Relaxed surfaces of Sc2MgO (R-3m)

Miller indices refer to the conventional cell with roughly a = 3.2 Å, c = 22.7 Å. A slab's termination, or an adsorbate's site, needn't be the most stable one. Unless it was free, the lattice is the bulk crystal's, which may come from another functional.

A (10-14) slab (6 Mg, 6 O and 12 Sc atoms), relaxed in PBEsol:
24
Lattice="3.2055 0 0 0 8.4298 0 0 0 27.9911" pbc="T T F"
Sc 0 7.502 7.591
O 1.603 0.457 7.688
Mg 1.603 4.687 7.722
Sc 0 1.928 8.134
Sc 1.603 0.248 9.979
Mg 0 5.952 10.242
O 0 1.764 10.284
Sc 1.603 3.22 10.527
Sc 0 1.526 12.443
O 1.603 2.993 12.755
Mg 1.603 7.199 12.758
Sc 0 4.466 13.045
Sc 1.603 2.745 14.947
Mg 0 0.012 15.233
O 0 4.218 15.236
Sc 1.603 5.684 15.548
Sc 0 3.99 17.464
Mg 1.603 1.258 17.749
O 1.603 5.447 17.708
Sc 0 6.963 18.012
Sc 1.603 5.283 19.857
Mg 0 2.524 20.269
O 0 6.754 20.303
Sc 1.603 8.139 20.4

A (0001) slab (2 Mg, 2 O and 4 Sc atoms), relaxed in PBEsol with the first 3 atoms held:
8
Lattice="3.2055 0 0 -1.6028 2.7761 0 0 0 27.4475" pbc="T T F"
Mg 0 0 12.424
Sc 0 1.851 15.024
O 1.603 0.925 16.211
Sc 0 0 7.42
O 0 1.851 8.654
Sc 1.603 0.925 9.818
Sc 0 0 17.419
Mg 0 1.851 19.965

A (10-17) slab (7 Mg, 7 O and 14 Sc atoms), relaxed in PBEsol with the first 12 atoms held:
28
Lattice="3.2055 0 0 -1.6028 9.9659 0 0 0 28.6814" pbc="T T F"
Mg 0 3.609 11.669
Sc 1.603 1.031 12.656
O 1.603 9.494 12.724
Sc 0 7.99 12.793
Mg 1.603 5.413 13.779
O 1.603 1.332 14.834
Sc 0 2.836 14.766
Sc 1.603 9.795 14.902
Mg 0 7.217 15.889
O 0 3.137 16.944
Sc 1.603 4.64 16.875
Sc 1.603 1.633 17.012
Mg 0 0.049 7.602
O 1.603 5.848 8.408
Sc 0 7.385 8.482
Sc 0 4.465 8.639
Mg 1.603 1.823 9.59
Sc 1.603 9.193 10.539
O 0 7.71 10.635
Sc 1.603 6.169 10.685
Mg 1.603 9.068 18.063
O 1.603 4.924 18.998
Sc 0 6.466 18.959
Sc 0 3.442 19.122
Mg 1.603 0.968 20.301
Sc 1.603 8.143 21.02
Sc 1.603 5.207 21.104
O 0 6.782 21.245

A (10-11) slab (12 Mg, 12 O and 24 Sc atoms), relaxed in PBEsol:
48
Lattice="3.2055 0 0 0 15.26 0 0 0 31.4335" pbc="T T F"
Mg 0 0.102 7.486
Sc 1.603 2.686 8.171
Sc 0 10.198 8.272
O 0 3.953 8.733
O 1.603 11.465 8.76
Sc 1.603 5.187 9.636
Sc 0 12.783 9.573
Mg 1.603 0.254 10.181
Mg 0 7.862 10.188
Sc 0 2.953 10.809
Sc 1.603 10.574 10.841
O 1.603 4.278 11.597
O 0 11.911 11.602
Sc 0 5.565 12.32
Sc 1.603 13.2 12.32
Mg 0 0.627 12.954
Mg 1.603 8.264 12.964
Sc 1.603 3.341 13.561
Sc 0 10.975 13.578
O 0 4.639 14.345
O 1.603 12.268 14.339
Sc 1.603 5.941 15.094
Sc 0 13.569 15.096
Mg 1.603 1.003 15.714
Mg 0 8.647 15.72
Sc 0 3.709 16.34
Sc 1.603 11.341 16.338
O 1.603 5.011 17.089
O 0 12.642 17.095
Sc 0 6.309 17.872
Sc 1.603 13.935 17.856
Mg 0 1.386 18.469
Mg 1.603 9.023 18.479
Sc 1.603 4.085 19.113
Sc 0 11.71 19.114
O 0 5.372 19.837
O 1.603 12.999 19.831
Sc 1.603 6.697 20.625
Sc 0 14.336 20.593
Mg 1.603 1.788 21.245
Mg 0 9.396 21.252
Sc 0 4.463 21.798
Sc 1.603 12.127 21.86
O 1.603 5.697 22.7
O 0 13.445 22.674
Sc 1.603 14.712 23.162
Sc 0 6.964 23.263
Mg 1.603 9.548 23.948
